Relaxed crystal structures

ScS (P63/mmc), no spin, relaxed in r2SCAN:
{"group": "P6_3/mmc", "cell": {"a": 3.623, "c": 6.347}, "sites": [["Sc", "2a", 0, 0, 0], ["S", "2c", "1/3", "2/3", 0.25]]}

TiS (P63/mmc), no spin, relaxed in r2SCAN:
{"group": "P6_3/mmc", "cell": {"a": 3.266, "c": 6.418}, "sites": [["Ti", "2a", 0, 0, 0], ["S", "2c", "1/3", "2/3", 0.25]]}

ScAs (P63/mmc), no spin, relaxed in r2SCAN:
{"group": "P6_3/mmc", "cell": {"a": 3.847, "c": 6.591}, "sites": [["Sc", "2a", 0, 0, 0], ["As", "2c", "1/3", "2/3", 0.25]]}

TiAs (P63/mmc), relaxed in PBEsol:
{"group": "P6_3/mmc", "cell": {"a": 3.602, "c": 6.082}, "sites": [["Ti", "2a", 0, 0, 0], ["As", "2c", "1/3", "2/3", 0.25]]}
